Relaxed structures: HfSSe on HfSeS

In the stack, the two sheets are strained by up to about 3% to share a cell.

The stack (14 Hf, 14 S and 14 Se atoms), relaxed in r2SCAN+rVV10:
42
Lattice="9.7607 0 0 4.8803 8.453 0 0 0 23.3463" pbc="T T F"
Se 2.092 0.402 7
Se 8.366 1.61 7
Se 4.88 2.818 7.003
Se 11.156 4.025 7
Se 7.668 5.233 7
Se 4.183 6.441 7
Se 10.458 7.649 7
Hf 0 0 8.608
Hf 6.275 1.208 8.607
Hf 2.789 2.414 8.607
Hf 9.063 3.623 8.606
Hf 5.577 4.831 8.607
Hf 11.853 6.038 8.607
Hf 8.366 7.246 8.607
S 4.183 0.805 9.995
S 10.461 2.012 9.99
S 6.972 3.219 9.993
S 3.486 4.431 9.99
S 9.758 5.634 9.983
S 6.274 6.843 9.996
S 12.549 8.051 9.993
Se 7.282 8.222 13.35
Se 5.889 0.975 13.351
Se 9.37 2.183 13.355
Se 3.098 3.387 13.356
Se 6.584 4.6 13.352
Se 10.073 5.807 13.364
Se 13.559 7.011 13.351
Hf 0.31 0.17 14.96
Hf 3.796 1.377 14.961
Hf 7.282 2.585 14.961
Hf 10.768 3.792 14.96
Hf 4.493 5.001 14.96
Hf 7.979 6.208 14.96
Hf 11.466 7.416 14.961
S 7.979 0.572 16.347
S 1.704 1.78 16.346
S 5.19 2.988 16.345
S 8.676 4.194 16.347
S 12.164 5.403 16.346
S 5.887 6.611 16.347
S 9.373 7.819 16.346
